Relaxed structures from a DFT study of N on O's site in amorphous In-Ga-Zn oxide (In:Ga:Zn = 2:1:3)

They can include metastable forms and reference structures, such as a clean host or a free molecule. Learned potentials proposed many of the starting structures, and made any amorphous part.

A periodic cell (Ga12In24NO89Zn36, charge +1), relaxed in r2SCAN:
162
Lattice="12.7144 0 0 0 12.7144 0 0 0 12.7144" pbc="T T T"
O 1.74 3.268 0.079
O 9.595 3.518 0.082
Zn 10.194 11.022 0.183
O 12.175 11.253 0.364
O 9.145 0.039 0.637
Zn 7.69 9.241 0.61
Zn 12.642 9.315 0.63
O 11.857 1.594 0.714
O 1.948 7.426 0.743
N 1.842 8.926 0.914
Zn 9.909 1.881 1.006
Zn 4.664 7.468 1.003
O 5.803 0.31 1.052
Zn 10.039 7.472 1.135
Zn 5.166 11.236 1.055
In 3.389 4.087 1.18
Ga 0.092 0.05 1.26
O 1.885 0.51 1.29
Ga 0.497 6.163 1.285
O 9.591 9.451 1.296
Zn 0.272 3.101 1.421
O 6.56 7.841 1.381
O 11.82 4.719 1.525
In 7.059 5.801 1.581
O 11.99 7.613 1.562
O 4.863 5.541 1.67
O 7.052 10.647 1.828
In 7.564 0.002 2.14
O 1.845 5.236 2.168
O 9.035 6.046 2.185
O 4.215 10.445 2.583
O 9.711 2.356 2.923
In 2.52 9.115 2.927
Zn 2.453 1.328 3.003
O 6.92 1.803 3.01
O 3.62 3.067 2.984
O 4.309 7.85 3.018
O 12.186 12.487 2.978
In 10.4 4.438 3.085
In 6.046 9.185 3.124
O 0.888 2.676 3.217
In 9.236 10.077 3.422
Zn 10.568 0.708 3.502
Ga 4.767 6.105 3.47
Zn 12.014 7.9 3.545
O 9.018 12.172 3.632
Zn 5.136 2.097 3.847
O 7.924 8.537 3.774
O 6.545 5.872 3.873
In 2.142 4.258 3.997
O 3.871 0.666 4.131
O 10.884 6.33 4.126
O 1.17 7.968 4.055
Ga 7.984 2.677 4.178
In 8.6 6.654 4.322
O 10.936 9.285 4.311
O 1.998 10.665 4.416
O 8.697 4.406 4.494
In 4.064 11.412 4.523
O 6.05 10.638 4.634
Zn 12.522 2.332 4.807
O 3.728 5.404 4.758
In 0.288 11.925 4.803
O 11.244 3.685 5.019
O 6.208 2.973 5.301
O 11.185 0.428 5.426
O 1.174 1.065 5.373
O 8.614 1.866 5.742
O 1.074 4.575 5.763
In 11.956 5.629 5.767
O 8.878 10.425 5.832
Zn 6.289 4.801 5.886
In 1.392 9.001 5.886
In 9.131 12.521 5.972
Zn 3.808 6.757 6.112
O 3.472 8.596 6.117
Ga 7.026 10.545 6.177
O 8.966 7.364 6.285
In 10.402 8.93 6.323
O 12.563 10.531 6.261
In 9.494 3.767 6.467
O 12.511 7.494 6.566
O 4.13 11.079 6.601
Zn 6.627 1.679 6.732
O 7.122 12.319 6.834
Ga 1.817 1.553 6.999
O 5.521 6.258 6.97
Zn 11.464 1.048 7.25
O 2.956 2.978 7.246
O 7.814 4.849 7.245
O 6.416 9.167 7.237
Ga 1.987 4.495 7.371
Ga 4.564 9.43 7.429
O 10.908 5.056 7.478
O 2.766 6.136 7.705
In 7.351 7.212 7.68
Ga 4.041 12.364 7.879
O 2.285 0.099 8.035
O 5.048 1.202 7.977
O 0.263 1.9 8.024
O 10.367 2.593 8.019
O 9.936 12.657 7.986
O 1.253 9.196 8.108
Ga 12.552 10.39 8.097
O 10.879 9.58 8.27
In 0.654 7.011 8.449
O 7.57 1.971 8.587
Zn 11.884 3.625 8.716
Zn 6.539 -0.001 8.809
O 0.795 4.79 8.772
Ga 9.266 1.453 8.939
Zn 7.242 3.923 8.88
Zn 9.999 5.883 8.925
Zn 4.048 2.578 8.997
In 4.473 6.107 8.986
O 4.211 8.558 9.047
O 4.994 11.337 9.07
O 8.906 7.513 9.222
O 5.333 4.078 9.391
O 12.438 11.681 9.368
Zn 1.071 0.719 9.464
O 6.273 6.926 9.646
Zn 2.473 9.233 9.638
O 11.607 6.884 9.67
Zn 10.457 11.767 9.668
O 2.402 2.385 10.099
O 8.673 4.752 10.077
O 1.69 7.516 10.204
In 10.47 8.649 10.157
O 7.638 12.159 10.229
O 10.089 0.957 10.553
Zn 5.473 8.627 10.677
Zn 7.781 10.422 10.708
O 12.008 3.509 10.752
In 1.43 4.15 10.792
Zn 4.201 11.586 10.775
O 3.369 5.22 10.852
O 2.34 10.666 10.917
In 7.931 6.649 10.961
O 9.77 10.502 10.986
Zn 0.427 11.117 11.206
O 0.635 0.508 11.326
Zn 5.19 4.425 11.343
Zn 0.045 7.388 11.252
O 4.237 0.659 11.427
Zn 11.726 1.672 11.409
O 7.367 8.773 11.444
O 12.169 9.179 11.405
Zn 8.401 0.555 11.602
O 7.163 2.018 11.716
Zn 8.062 3.694 11.686
Zn 2.689 6.803 11.685
O 9.866 6.745 12.021
O 4.227 7.873 11.961
In 2.422 1.377 12.079
In 10.984 4.877 12.114
O 0.32 5.707 12.126
O 4.956 10.381 12.078
O 6.859 5.251 12.247
Ga 5.564 1.495 12.418
Zn 3.187 9.62 12.415
O 4.662 3.09 12.628

A periodic cell (Ga12In24NO89Zn36, charge +1), relaxed in HSE06:
162
Lattice="12.7144 0 0 0 12.7144 0 0 0 12.7144" pbc="T T T"
O 9.622 3.486 0.044
O 1.759 3.271 0.079
Zn 10.199 11.011 0.166
O 12.175 11.251 0.371
O 9.146 0.042 0.626
Zn 7.656 9.253 0.603
Zn 12.65 9.309 0.637
O 11.873 1.591 0.717
O 1.922 7.435 0.721
N 1.845 8.899 0.932
Zn 9.929 1.881 1.022
Zn 4.673 7.482 1.002
O 5.833 0.331 1.054
Zn 10.043 7.464 1.122
Zn 5.149 11.275 1.096
In 3.398 4.091 1.185
Ga 0.09 0.044 1.269
O 1.877 0.51 1.281
Ga 0.495 6.164 1.284
O 9.57 9.447 1.278
Zn 0.286 3.104 1.427
O 6.559 7.848 1.395
O 11.816 4.713 1.544
In 7.06 5.822 1.581
O 11.985 7.605 1.576
O 4.867 5.556 1.668
O 7.051 10.654 1.851
In 7.583 0.004 2.129
O 1.846 5.234 2.16
O 9.027 6.043 2.197
O 4.207 10.454 2.608
O 9.737 2.358 2.929
In 2.521 9.128 2.93
Zn 2.475 1.331 2.983
O 6.947 1.788 3.018
O 3.634 3.073 2.978
O 4.315 7.867 3.02
O 12.201 12.489 2.99
In 10.404 4.44 3.107
In 6.038 9.2 3.134
O 0.921 2.683 3.219
In 9.21 10.071 3.381
Zn 10.566 0.69 3.526
Ga 4.777 6.125 3.46
Zn 11.995 7.898 3.563
O 9.018 12.15 3.616
Zn 5.152 2.087 3.836
O 7.912 8.541 3.776
O 6.55 5.877 3.87
In 2.163 4.267 3.983
O 1.155 8.01 4.039
O 3.882 0.657 4.12
Ga 7.994 2.671 4.185
O 10.88 6.317 4.157
In 8.599 6.66 4.313
O 10.869 9.26 4.317
O 2.009 10.672 4.42
O 8.701 4.401 4.495
In 4.05 11.415 4.545
O 3.725 5.426 4.732
O 6.014 10.622 4.655
Zn 12.565 2.363 4.807
In 0.3 11.928 4.806
O 11.249 3.682 5.024
O 6.223 2.966 5.294
O 11.172 0.393 5.434
O 1.162 1.056 5.393
O 8.635 1.863 5.738
O 1.085 4.536 5.747
In 11.971 5.606 5.777
O 8.834 10.45 5.842
Zn 6.33 4.807 5.86
In 1.389 8.982 5.885
In 9.12 12.524 5.979
Zn 3.813 6.738 6.125
O 3.458 8.578 6.116
O 12.587 10.522 6.236
Ga 6.991 10.567 6.19
O 8.922 7.372 6.278
In 10.295 8.963 6.301
In 9.5 3.765 6.464
O 12.632 7.412 6.559
O 4.143 11.072 6.628
Zn 6.616 1.676 6.732
O 7.113 12.335 6.83
Ga 1.816 1.542 7.01
O 5.539 6.254 6.968
Zn 11.454 1.05 7.236
O 7.827 4.837 7.234
O 6.408 9.173 7.245
O 2.945 2.967 7.256
Ga 1.983 4.484 7.364
Ga 4.553 9.402 7.409
O 10.902 5.054 7.472
O 2.8 6.095 7.718
In 7.334 7.225 7.685
Ga 4.051 12.357 7.903
O 2.297 0.095 8.04
O 5.04 1.205 7.973
O 0.258 1.884 8.024
O 10.367 2.595 8.012
O 9.928 12.662 7.981
O 1.241 9.192 8.101
Ga 12.54 10.373 8.064
O 10.877 9.547 8.211
In 0.668 6.998 8.455
O 7.574 1.975 8.58
Zn 11.891 3.617 8.719
Zn 6.541 0.023 8.828
O 0.803 4.786 8.769
Ga 9.266 1.456 8.927
Zn 7.247 3.925 8.872
Zn 9.989 5.891 8.917
Zn 4.042 2.578 8.995
In 4.495 6.067 8.973
O 4.207 8.577 9.04
O 5.005 11.389 9.124
O 8.899 7.53 9.223
O 5.336 4.075 9.398
O 12.423 11.643 9.354
Zn 1.065 0.699 9.454
O 6.27 6.915 9.64
O 11.603 6.899 9.649
Zn 2.462 9.236 9.626
Zn 10.456 11.798 9.676
O 2.397 2.386 10.109
O 8.655 4.767 10.07
In 10.491 8.662 10.112
O 1.673 7.518 10.2
O 7.68 12.164 10.213
O 10.09 0.971 10.542
Zn 5.459 8.607 10.664
Zn 7.804 10.418 10.677
O 12.023 3.52 10.756
In 1.438 4.146 10.791
O 3.367 5.223 10.846
Zn 4.197 11.6 10.822
O 2.332 10.659 10.919
In 7.939 6.655 10.954
O 9.782 10.485 10.958
Zn 0.028 7.373 11.244
Zn 0.42 11.103 11.199
O 0.623 0.502 11.31
Zn 5.196 4.441 11.349
Zn 11.724 1.684 11.414
O 7.346 8.783 11.429
O 12.15 9.164 11.417
O 4.215 0.679 11.482
Zn 8.394 0.578 11.595
O 7.148 2.035 11.704
Zn 8.068 3.709 11.697
Zn 2.693 6.814 11.664
O 9.861 6.701 12.029
O 4.219 7.886 11.965
In 2.389 1.375 12.076
In 10.995 4.864 12.134
O 0.31 5.698 12.134
O 4.929 10.404 12.137
O 6.878 5.277 12.256
Ga 5.56 1.52 12.435
Zn 3.168 9.625 12.421
O 4.697 3.128 12.656

A periodic cell (Ga12In24NO89Zn36, net moment 1 μB), relaxed in r2SCAN:
162
Lattice="12.7144 0 0 0 12.7144 0 0 0 12.7144" pbc="T T T"
O 1.735 3.281 0.102
Zn 10.156 11.05 0.114
O 12.122 11.266 0.303
O 9.101 0.047 0.568
Zn 7.762 9.197 0.597
Zn 12.59 9.301 0.618
O 11.814 1.529 0.66
Zn 5.232 11.199 0.921
O 5.823 0.292 0.982
Zn 9.877 1.877 0.965
N 1.766 9.357 1.011
In 3.445 4.218 1.079
O 2.295 6.02 1.078
Zn 4.637 7.433 1.106
Zn 10.088 7.466 1.105
Ga 0.091 0.014 1.227
O 1.873 0.524 1.258
O 6.565 7.839 1.346
O 9.654 9.458 1.255
Zn 0.212 2.999 1.353
O 11.722 4.582 1.387
In 7.126 5.815 1.42
Ga 0.404 5.978 1.462
O 12.035 7.585 1.53
O 7.086 10.654 1.719
O 5.059 5.512 1.803
In 7.556 0.007 2.12
O 9.026 6.052 2.132
O 4.306 10.51 2.526
Zn 2.457 1.449 2.933
O 9.721 2.358 2.878
O 3.58 3.296 2.939
O 6.91 1.837 2.968
In 2.567 9.291 2.951
O 12.213 12.484 2.954
O 0.944 2.741 3.118
In 10.43 4.492 3.059
O 4.351 7.914 3.053
In 6.098 9.247 3.082
O 0.534 5.67 3.335
In 9.307 10.114 3.384
Zn 10.628 0.752 3.5
Ga 4.86 6.181 3.565
Zn 12.089 7.859 3.554
O 9.055 12.201 3.568
O 7.982 8.582 3.678
Zn 5.134 2.282 3.805
In 2.085 4.469 3.937
O 3.914 0.819 3.992
Ga 8.05 2.675 4.092
O 1.196 8.263 4.072
O 6.54 6.024 4.218
O 10.74 6.414 4.154
In 8.584 6.699 4.324
O 10.971 9.3 4.325
O 8.695 4.41 4.409
O 2.139 10.85 4.421
In 4.177 11.577 4.421
O 6.183 10.791 4.504
Zn 12.688 2.511 4.795
O 3.65 5.589 4.763
In 0.359 11.971 4.779
O 11.258 3.704 4.922
O 1.201 1.132 5.338
O 6.194 3.023 5.301
O 11.193 0.371 5.402
In 12.136 5.639 5.544
O 8.643 1.894 5.684
O 1.089 4.294 5.813
O 8.817 10.475 5.81
Zn 6.346 4.866 5.902
In 9.143 12.545 5.93
In 1.458 9.052 5.959
Zn 3.845 6.881 6.186
Ga 6.938 10.65 6.164
O 8.875 7.438 6.299
O 3.504 8.726 6.329
In 10.29 8.978 6.282
O 12.707 10.604 6.285
In 9.557 3.837 6.367
O 0.02 7.399 6.51
O 4.403 11.224 6.461
Zn 6.667 1.725 6.667
O 7.143 12.409 6.841
Ga 1.835 1.588 6.976
O 5.507 6.277 7.057
Zn 11.505 1.072 7.164
O 7.882 4.872 7.209
O 3.027 2.951 7.309
O 11 5.118 7.331
O 6.412 9.277 7.289
Ga 2.037 4.465 7.382
O 2.756 6.127 7.695
In 7.283 7.31 7.695
Ga 4.582 9.591 7.652
Ga 4.058 12.392 7.797
O 10.418 2.644 7.922
O 9.947 12.704 7.948
O 2.297 0.098 7.968
O 0.282 1.891 8.008
O 5.094 1.174 8.073
Ga 12.562 10.391 8.097
O 1.213 9.155 8.209
O 10.869 9.604 8.194
O 7.621 2.011 8.538
In 0.685 6.967 8.458
Zn 11.914 3.669 8.64
Zn 10.013 5.943 8.735
Zn 6.628 0.164 8.802
Zn 7.262 3.974 8.817
O 0.834 4.761 8.788
Ga 9.334 1.533 8.87
Zn 4.065 2.584 9.036
In 4.442 6.137 9.034
O 4.692 11.1 8.954
O 8.91 7.54 9.168
O 4.203 8.439 9.156
O 5.371 4.068 9.349
Zn 1.1 0.717 9.435
O 12.421 11.68 9.365
O 11.59 6.906 9.607
Zn 10.451 11.789 9.61
O 6.283 6.917 9.686
Zn 2.455 9.109 9.723
O 8.74 4.756 10.007
O 2.406 2.38 10.116
In 10.463 8.68 10.087
O 1.681 7.401 10.318
O 7.372 12.112 10.311
O 10.041 0.96 10.505
O 11.996 3.471 10.696
Zn 7.711 10.376 10.681
Zn 4.119 11.517 10.72
In 1.403 4.146 10.805
O 3.399 5.181 10.815
Zn 5.412 8.53 10.828
In 7.978 6.629 10.9
O 9.706 10.533 10.9
O 2.288 10.613 10.918
Zn 0.408 11.118 11.196
O 0.642 0.511 11.291
Zn 5.201 4.371 11.281
Zn 12.68 7.363 11.256
O 4.209 0.583 11.388
Zn 11.712 1.643 11.36
O 12.111 9.167 11.389
Zn 8.348 0.535 11.537
O 7.377 8.725 11.451
O 7.098 2.006 11.569
Zn 8.044 3.652 11.553
Zn 2.572 6.608 11.88
In 10.933 4.842 12.018
O 9.847 6.728 12.006
O 4.926 10.285 11.988
In 2.425 1.388 12.073
O 6.855 5.211 12.146
O 0.226 5.702 12.127
O 4.056 7.806 12.102
Ga 5.545 1.456 12.342
Zn 3.127 9.578 12.431
O 4.631 3.049 12.586
O 9.545 3.46 12.681

A periodic cell (Ga12In24NO89Zn36, net moment 1 μB), relaxed in HSE06:
162
Lattice="12.7144 0 0 0 12.7144 0 0 0 12.7144" pbc="T T T"
O 1.751 3.269 0.088
Zn 10.158 11.039 0.089
O 12.122 11.268 0.3
O 9.102 0.045 0.551
Zn 7.742 9.194 0.59
Zn 12.578 9.294 0.621
O 11.835 1.524 0.655
Zn 5.248 11.208 0.914
O 5.859 0.295 0.965
Zn 9.901 1.863 0.978
N 1.755 9.358 1.036
In 3.448 4.214 1.079
O 2.286 5.99 1.097
Zn 4.613 7.434 1.138
Zn 10.089 7.449 1.096
Ga 0.092 0.006 1.233
O 1.866 0.527 1.244
O 9.643 9.45 1.237
Zn 0.227 3 1.347
O 11.725 4.58 1.422
In 7.113 5.843 1.421
O 6.544 7.851 1.354
Ga 0.4 5.985 1.494
O 12.024 7.584 1.555
O 7.105 10.656 1.727
O 5.061 5.525 1.815
In 7.571 0.01 2.106
O 9.007 6.048 2.14
O 4.313 10.507 2.505
Zn 2.475 1.464 2.91
O 9.745 2.344 2.882
O 3.596 3.33 2.942
O 6.936 1.826 2.97
In 2.563 9.329 2.963
O 12.234 12.481 2.962
O 0.983 2.769 3.102
In 10.426 4.496 3.073
O 4.348 7.932 3.081
In 6.092 9.259 3.081
In 9.259 10.113 3.334
O 0.554 5.688 3.364
Zn 10.628 0.717 3.527
O 9.051 12.18 3.545
Ga 4.868 6.197 3.574
Zn 12.039 7.897 3.581
O 7.967 8.576 3.672
Zn 5.154 2.298 3.799
In 2.11 4.494 3.934
O 3.932 0.835 3.967
Ga 8.083 2.66 4.08
O 1.137 8.367 4.059
O 6.547 6.024 4.214
O 10.731 6.412 4.18
In 8.576 6.699 4.318
O 8.705 4.4 4.399
O 10.873 9.31 4.361
O 2.189 10.9 4.389
In 4.195 11.604 4.392
O 6.18 10.818 4.465
Zn 0.022 2.549 4.775
O 3.649 5.625 4.765
In 0.39 11.963 4.771
O 11.27 3.704 4.911
O 1.186 1.126 5.33
O 6.2 3.027 5.302
O 11.178 0.303 5.412
In 12.157 5.617 5.531
O 8.672 1.889 5.668
O 1.111 4.255 5.798
O 8.687 10.521 5.84
Zn 6.386 4.874 5.897
In 9.121 12.542 5.942
In 1.457 8.992 5.983
Zn 3.86 6.878 6.227
Ga 6.782 10.743 6.191
O 8.801 7.44 6.3
In 10.094 9.045 6.271
O 0.086 10.602 6.271
In 9.575 3.833 6.354
O 3.493 8.736 6.373
O 4.55 11.253 6.437
O 0.231 7.257 6.503
Zn 6.677 1.742 6.657
O 7.13 12.475 6.856
Ga 1.839 1.584 6.954
Zn 11.504 1.06 7.141
O 5.537 6.287 7.071
O 7.91 4.834 7.192
O 3.027 2.937 7.303
O 11.003 5.122 7.314
O 6.386 9.316 7.33
Ga 2.049 4.455 7.369
O 2.808 6.08 7.726
In 7.248 7.364 7.72
Ga 4.559 9.557 7.706
Ga 4.074 12.377 7.781
O 9.933 0.001 7.946
O 2.315 0.092 7.919
O 10.44 2.646 7.903
O 0.288 1.871 7.988
O 5.085 1.156 8.116
O 10.859 9.595 8.12
Ga 12.557 10.372 8.059
O 1.177 9.118 8.229
O 7.643 2.036 8.536
In 0.707 6.93 8.484
Zn 11.933 3.662 8.631
Zn 9.997 5.947 8.714
Zn 6.662 0.25 8.835
Zn 7.268 3.997 8.815
O 0.856 4.741 8.786
Ga 9.352 1.555 8.856
O 4.534 11.042 8.949
Zn 4.063 2.589 9.027
In 4.466 6.116 9.051
O 8.908 7.565 9.165
O 4.19 8.388 9.192
O 12.413 11.641 9.344
Zn 1.123 0.709 9.403
O 5.373 4.072 9.36
O 11.582 6.922 9.574
Zn 10.464 11.821 9.605
O 6.297 6.908 9.698
Zn 2.433 9.087 9.733
O 8.73 4.771 10.003
In 10.483 8.704 10.023
O 2.408 2.369 10.116
O 1.652 7.382 10.343
O 7.33 12.107 10.329
O 10.036 0.97 10.492
O 12.014 3.481 10.697
Zn 7.726 10.369 10.651
Zn 4.095 11.512 10.74
In 1.419 4.131 10.802
O 3.398 5.171 10.834
In 7.999 6.633 10.896
Zn 5.398 8.511 10.868
O 9.707 10.532 10.857
O 2.265 10.588 10.937
Zn 12.635 7.339 11.25
Zn 0.396 11.111 11.184
O 0.637 0.506 11.252
Zn 5.217 4.372 11.294
O 4.191 0.575 11.43
Zn 11.715 1.651 11.355
O 7.376 8.724 11.444
O 12.067 9.146 11.399
Zn 8.332 0.546 11.526
O 7.084 2.022 11.552
Zn 8.058 3.663 11.573
Zn 2.564 6.593 11.892
In 10.956 4.823 12.046
O 9.846 6.671 12.022
O 4.918 10.282 11.994
In 2.399 1.373 12.062
O 4.034 7.803 12.135
O 6.878 5.225 12.159
O 0.218 5.697 12.152
Ga 5.541 1.465 12.345
Zn 3.114 9.578 12.438
O 4.659 3.067 12.611
O 9.585 3.42 12.65

A periodic cell (Ga12In24NO89Zn36, charge -1), relaxed in r2SCAN:
162
Lattice="12.7144 0 0 0 12.7144 0 0 0 12.7144" pbc="T T T"
O 1.787 3.314 0.114
Zn 10.179 11.061 0.162
O 12.163 11.284 0.359
O 9.127 0.07 0.596
Zn 7.681 9.224 0.608
O 11.857 1.595 0.698
Zn 12.676 9.383 0.664
O 2.842 6.026 0.846
O 5.814 0.291 0.946
Zn 9.929 1.964 1.004
N 1.741 8.611 0.99
Zn 5.141 11.214 0.978
In 3.59 4.12 1.111
Zn 4.535 7.252 1.079
Zn 10.086 7.518 1.13
Ga 0.102 0.085 1.238
O 1.9 0.53 1.276
In 7.19 5.844 1.326
Ga 1.014 6.693 1.277
O 6.5 7.817 1.312
O 9.564 9.507 1.261
Zn 0.26 3.205 1.387
O 11.504 4.41 1.431
O 11.955 7.736 1.555
O 6.984 10.655 1.752
O 5.28 5.304 1.938
In 7.551 12.702 2.098
O 9.019 6.091 2.18
O 4.2 10.429 2.54
O 0.83 5.752 2.835
O 9.649 2.32 2.914
In 2.509 9.13 2.896
Zn 2.438 1.447 2.963
O 6.868 1.754 3.027
O 3.577 3.211 2.961
O 4.351 7.803 3.049
O 12.202 12.524 2.96
In 10.399 4.474 3.114
In 6.044 9.175 3.071
O 0.938 2.775 3.16
In 9.321 10.079 3.413
Zn 10.583 0.726 3.498
Zn 12.104 7.804 3.524
Ga 4.958 6.11 3.592
O 9.024 12.163 3.586
O 7.961 8.576 3.667
Zn 5.1 2.199 3.856
In 2.077 4.531 3.86
O 3.869 0.734 4.034
Ga 8.01 2.642 4.115
O 10.798 6.37 4.178
O 1.205 8.126 4.171
In 8.585 6.706 4.337
O 11.003 9.27 4.316
O 8.664 4.387 4.423
O 6.548 6.144 4.438
O 2.037 10.766 4.379
In 4.087 11.475 4.445
O 6.07 10.658 4.567
Zn 12.669 2.532 4.803
O 3.705 5.499 4.756
In 0.321 11.982 4.777
O 11.231 3.705 5.001
O 6.174 2.996 5.319
O 11.165 0.375 5.409
O 1.164 1.14 5.368
O 8.613 1.866 5.712
O 1.052 4.477 5.743
In 12.005 5.668 5.722
O 8.873 10.424 5.808
Zn 6.295 4.835 5.936
In 1.467 9.117 5.947
In 9.131 12.513 5.944
Zn 3.829 6.875 6.102
Ga 7.01 10.562 6.13
O 8.937 7.434 6.301
O 3.514 8.715 6.258
In 10.436 8.915 6.307
O 12.674 10.631 6.298
In 9.502 3.8 6.408
O 4.197 11.198 6.517
O 12.488 7.526 6.587
Zn 6.641 1.686 6.691
O 7.117 12.333 6.82
Ga 1.797 1.603 7.003
O 5.469 6.287 7.054
Zn 11.468 1.091 7.17
O 7.852 4.886 7.195
O 2.964 2.998 7.273
Ga 1.999 4.53 7.335
O 6.417 9.253 7.28
O 10.93 5.089 7.429
O 2.7 6.203 7.634
Ga 4.585 9.599 7.59
In 7.313 7.279 7.66
Ga 4.006 12.406 7.842
O 2.256 0.133 8.021
O 5.064 1.186 8.031
O 0.24 1.925 8.019
O 10.382 2.633 7.971
O 9.939 12.683 7.954
Ga 12.575 10.428 8.114
O 1.24 9.197 8.179
O 10.89 9.64 8.236
O 7.592 1.979 8.529
In 0.657 7.01 8.458
Zn 11.886 3.67 8.705
Zn 6.546 0.044 8.785
Zn 7.261 3.946 8.789
O 0.808 4.794 8.756
Ga 9.292 1.489 8.886
Zn 10.015 5.938 8.856
Zn 4.038 2.613 8.995
In 4.452 6.175 8.951
O 4.798 11.194 8.996
O 4.205 8.515 9.108
O 8.936 7.58 9.184
O 5.382 4.055 9.27
O 12.45 11.72 9.376
Zn 1.052 0.771 9.472
O 6.299 6.95 9.617
Zn 10.48 11.807 9.636
O 11.607 6.91 9.682
Zn 2.464 9.154 9.711
O 8.688 4.794 9.952
O 2.39 2.389 10.102
In 10.489 8.707 10.116
O 1.693 7.433 10.263
O 7.479 12.15 10.274
O 10.084 0.965 10.501
O 3.413 5.136 10.598
Zn 7.773 10.416 10.684
O 12.05 3.582 10.759
In 1.436 4.172 10.807
Zn 5.458 8.599 10.766
Zn 4.078 11.465 10.77
In 7.957 6.663 10.878
O 9.749 10.558 10.94
O 2.268 10.554 11.016
Zn 5.208 4.366 11.191
Zn 0.403 11.144 11.217
O 0.615 0.549 11.328
Zn 0.027 7.425 11.294
O 4.179 0.569 11.357
Zn 11.678 1.747 11.425
O 7.382 8.774 11.433
O 12.144 9.222 11.383
O 7.111 2 11.541
Zn 8.056 3.657 11.48
Zn 8.404 0.573 11.561
Zn 2.757 6.613 11.657
O 4.252 7.733 11.975
In 2.419 1.407 12.082
O 6.852 5.205 12.081
O 9.791 6.709 12.059
O 4.818 10.266 12.079
In 11.002 4.91 12.186
Ga 5.553 1.418 12.272
O 0.356 5.841 12.293
O 4.654 3.028 12.478
O 9.62 3.344 12.455
Zn 3.071 9.369 12.49

A periodic cell (Ga12In24NO89Zn36, charge -1), relaxed in HSE06:
162
Lattice="12.7144 0 0 0 12.7144 0 0 0 12.7144" pbc="T T T"
O 1.803 3.295 0.082
Zn 10.173 11.057 0.125
O 12.155 11.278 0.354
O 9.127 0.075 0.575
Zn 7.646 9.229 0.587
O 11.883 1.575 0.687
Zn 12.661 9.372 0.671
O 5.847 0.298 0.935
O 2.798 6 0.916
Zn 9.965 1.97 1.011
N 1.722 8.601 1.023
Zn 5.157 11.227 0.97
In 3.592 4.117 1.094
Zn 4.492 7.246 1.127
Zn 10.077 7.514 1.114
Ga 0.103 0.065 1.244
O 9.54 9.51 1.227
O 1.896 0.519 1.26
In 7.172 5.883 1.342
Ga 0.973 6.713 1.343
O 6.477 7.837 1.32
Zn 0.268 3.187 1.369
O 11.48 4.362 1.441
O 11.916 7.767 1.606
O 7.006 10.666 1.757
O 5.267 5.345 1.936
In 7.564 0.004 2.081
O 9.001 6.099 2.188
O 4.204 10.444 2.52
Zn 2.465 1.463 2.932
O 9.688 2.303 2.913
O 0.786 5.774 2.906
In 2.495 9.196 2.893
O 6.897 1.767 3.022
O 3.596 3.252 2.951
O 12.226 12.502 2.966
O 0.983 2.796 3.129
In 10.418 4.513 3.128
O 4.348 7.836 3.085
In 6.032 9.197 3.063
In 9.242 10.093 3.337
Zn 10.597 0.687 3.515
Ga 4.953 6.136 3.6
Zn 12.024 7.88 3.571
O 9.015 12.156 3.56
O 7.939 8.573 3.661
Zn 5.122 2.227 3.849
In 2.098 4.561 3.835
O 3.89 0.758 4.004
Ga 8.08 2.63 4.072
O 1.132 8.258 4.12
O 10.775 6.388 4.23
In 8.571 6.714 4.336
O 8.683 4.381 4.401
O 6.554 6.125 4.415
O 10.866 9.309 4.363
O 2.094 10.813 4.369
In 4.106 11.511 4.423
O 6.082 10.709 4.51
Zn 0.023 2.593 4.782
O 3.687 5.554 4.754
In 0.358 11.971 4.774
O 11.253 3.719 4.981
O 6.15 3.006 5.336
O 11.147 0.301 5.412
O 1.143 1.136 5.357
O 8.641 1.879 5.686
O 1.082 4.402 5.718
In 12.053 5.651 5.705
O 8.705 10.495 5.849
Zn 6.336 4.846 5.931
In 9.102 12.529 5.943
In 1.45 9.037 5.973
Zn 3.855 6.886 6.152
Ga 6.821 10.683 6.175
O 8.848 7.454 6.31
O 3.487 8.732 6.334
In 10.166 9.048 6.294
O 0.043 10.62 6.282
In 9.528 3.811 6.383
O 4.432 11.233 6.483
O 0.076 7.364 6.571
Zn 6.646 1.705 6.656
O 7.101 12.432 6.843
Ga 1.809 1.584 6.979
Zn 11.482 1.076 7.13
O 5.507 6.302 7.069
O 7.887 4.856 7.173
O 2.982 2.962 7.267
Ga 2.034 4.501 7.302
O 6.381 9.306 7.338
O 10.947 5.102 7.402
O 2.771 6.131 7.662
In 7.27 7.343 7.695
Ga 4.543 9.571 7.676
Ga 4.029 12.367 7.836
O 2.274 0.1 7.95
O 10.423 2.642 7.928
O 9.925 12.701 7.941
O 0.255 1.89 8.001
O 5.062 1.144 8.115
Ga 12.577 10.394 8.077
O 1.22 9.167 8.222
O 10.882 9.619 8.155
O 7.635 2.02 8.517
In 0.713 6.957 8.494
Zn 11.921 3.665 8.681
O 0.854 4.752 8.738
Zn 6.638 0.239 8.841
Zn 7.27 3.991 8.785
Zn 10.014 5.952 8.824
Ga 9.337 1.53 8.86
Zn 4.048 2.606 8.991
In 4.474 6.147 8.978
O 4.498 11.037 9.004
O 8.94 7.604 9.184
O 4.196 8.4 9.157
O 5.387 4.058 9.283
Zn 1.072 0.717 9.427
O 12.441 11.672 9.351
O 6.328 6.908 9.638
O 11.614 6.923 9.65
Zn 10.492 11.838 9.616
Zn 2.462 9.121 9.736
O 8.7 4.804 9.946
O 2.412 2.34 10.092
In 10.514 8.724 10.053
O 1.678 7.396 10.304
O 7.376 12.137 10.325
O 10.076 0.969 10.476
O 3.417 5.118 10.642
Zn 7.778 10.399 10.638
O 12.096 3.597 10.75
In 1.482 4.113 10.767
Zn 5.436 8.55 10.823
Zn 4.027 11.447 10.82
In 7.993 6.658 10.879
O 9.739 10.56 10.878
O 2.231 10.509 11.061
Zn 5.247 4.37 11.209
Zn 0.382 11.123 11.208
O 0.604 0.537 11.281
Zn 12.709 7.409 11.296
O 4.164 0.549 11.411
Zn 11.673 1.765 11.417
O 7.372 8.764 11.417
O 12.095 9.206 11.392
Zn 8.391 0.579 11.544
O 7.1 2.016 11.512
Zn 8.095 3.663 11.502
Zn 2.721 6.574 11.716
O 4.215 7.705 12.024
In 2.387 1.373 12.07
O 6.9 5.209 12.106
O 9.798 6.656 12.072
O 4.808 10.244 12.097
In 11.035 4.895 12.197
Ga 5.555 1.425 12.272
O 9.704 3.277 12.371
O 0.319 5.875 12.366
O 4.696 3.045 12.5
Zn 3.05 9.348 12.511
